Relaxed crystal structures

Ca3MgO4 (I-43m), relaxed in r2SCAN:
{"group": "I-43m", "cell": {"a": 9.332}, "sites": [["Mg", "8c", 0.119, 0.119, 0.119], ["Ca", "24g", 0.3752, 0.3752, 0.1295], ["O", "8c", 0.8853, 0.8853, 0.8853], ["O", "24g", 0.1246, 0.1246, 0.3647]]}

Ca3ZnO4 (I-43m), relaxed in r2SCAN:
{"group": "I-43m", "cell": {"a": 9.336}, "sites": [["Zn", "8c", 0.1191, 0.1191, 0.1191], ["Ca", "24g", 0.3756, 0.3756, 0.13], ["O", "8c", 0.8854, 0.8854, 0.8854], ["O", "24g", 0.1251, 0.1251, 0.369]]}

Mg3ZnO4 (I-43m), relaxed in r2SCAN:
{"group": "I-43m", "cell": {"a": 8.442}, "sites": [["Zn", "8c", 0.1255, 0.1255, 0.1255], ["Mg", "24g", 0.3751, 0.3751, 0.1252], ["O", "8c", 0.8725, 0.8725, 0.8725], ["O", "24g", 0.1251, 0.1251, 0.3778]]}

Ca3CoO4 (I-43m), relaxed in r2SCAN:
{"group": "I-43m", "cell": {"a": 9.311}, "sites": [["Co", "8c", 0.1197, 0.1197, 0.1197], ["Ca", "24g", 0.3758, 0.3758, 0.1307], ["O", "8c", 0.8865, 0.8865, 0.8865], ["O", "24g", 0.1253, 0.1253, 0.368]]}

Ca3FeO4 (Cm), relaxed in r2SCAN:
{"group": "Cm", "cell": {"a": 9.356, "b": 13.217, "c": 8.082, "beta": 125.33}, "sites": [["Ca", "2a", 0, 0, 0], ["Ca", "2a", 0.2418, 0, 0.4982], ["Ca", "4b", 0.0048, 0.2515, 0.0039], ["Ca", "4b", 0.1258, 0.1233, 0.7476], ["Ca", "4b", 0.1306, 0.3783, 0.7589], ["Ca", "4b", 0.2501, 0.2537, 0.4951], ["Ca", "4b", 0.3803, 0.1241, 0.2486], ["Fe", "2a", 0.5171, 0, 0.0246], ["Fe", "2a", 0.7522, 0, 0.4812], ["Fe", "4b", 0.3737, 0.3782, 0.254], ["O", "2a", 0.2563, 0, 0.9991], ["O", "2a", 0.5197, 0, 0.5022], ["O", "2a", 0.7649, 0, 0.0353], ["O", "2a", 0.9784, 0, 0.489], ["O", "4b", 0.1271, 0.1246, 0.2518], ["O", "4b", 0.1297, 0.3831, 0.2434], ["O", "4b", 0.2536, 0.2522, 0.0011], ["O", "4b", 0.3747, 0.3758, 0.7472], ["O", "4b", 0.3804, 0.1226, 0.7538], ["O", "4b", 0.4915, 0.26, 0.4784]]}

Sr3CdO4 (I-43m), relaxed in r2SCAN:
{"group": "I-43m", "cell": {"a": 10.088}, "sites": [["Cd", "8c", 0.1217, 0.1217, 0.1217], ["Sr", "24g", 0.3758, 0.3758, 0.1301], ["O", "8c", 0.8828, 0.8828, 0.8828], ["O", "24g", 0.1252, 0.1252, 0.3715]]}

Ca3ZnO4 (P2/m), relaxed in r2SCAN:
{"group": "P2/m", "cell": {"a": 5.939, "b": 3.321, "c": 11.023, "beta": 98.46}, "sites": [["Zn", "2m", 0.2282, 0, 0.0383], ["Ca", "1c", 0, 0, 0.5], ["Ca", "1h", 0.5, 0.5, 0.5], ["Ca", "2n", 0.0947, 0.5, 0.2495], ["Ca", "2m", 0.6038, 0, 0.2405], ["O", "2m", 0.9175, 0, 0.1268], ["O", "2n", 0.3731, 0.5, 0.1223], ["O", "2m", 0.2998, 0, 0.374], ["O", "2n", 0.7961, 0.5, 0.3715]]}

Ca3ZnO4 (P-1), relaxed in r2SCAN:
{"group": "P-1", "cell": {"a": 5.926, "b": 3.32, "c": 10.982, "alpha": 87.43, "beta": 98.32, "gamma": 91}, "sites": [["Zn", "2i", 0.2284, 0.096, 0.0332], ["Ca", "1b", 0, 0, 0.5], ["Ca", "1h", 0.5, 0.5, 0.5], ["Ca", "2i", 0.0964, 0.5323, 0.2483], ["Ca", "2i", 0.6038, 0.0387, 0.2392], ["O", "2i", 0.9179, 0.0431, 0.1247], ["O", "2i", 0.3758, 0.5598, 0.1201], ["O", "2i", 0.3003, 0.0162, 0.3733], ["O", "2i", 0.7967, 0.5181, 0.3708]]}

Ca3ZnO4 (P63mc), relaxed in r2SCAN:
{"group": "P6_3mc", "cell": {"a": 3.375, "c": 21.947}, "sites": [["Zn", "2b", "1/3", "2/3", 0.5282], ["Ca", "2b", "1/3", "2/3", 0.1615], ["Ca", "2b", "1/3", "2/3", 0.7887], ["Ca", "2a", 0, 0, 0.4157], ["O", "2b", "1/3", "2/3", -0.0155], ["O", "2b", "1/3", "2/3", 0.611], ["O", "2a", 0, 0, 0.2325], ["O", "2b", "1/3", "2/3", 0.3594]]}

Ca3ZnO4 (P3121), relaxed in r2SCAN:
{"group": "P3_121", "cell": {"a": 6.695, "c": 8.168}, "sites": [["Ca", "3a", 0.1795, 0, "1/3"], ["Ca", "6c", 0.1651, 0.501, 0.3354], ["Zn", "3a", 0.7226, 0, "1/3"], ["O", "3b", 0.16, 0, "5/6"], ["O", "3b", 0.6673, 0, "5/6"], ["O", "6c", 0.209, 0.4761, 0.8683]]}
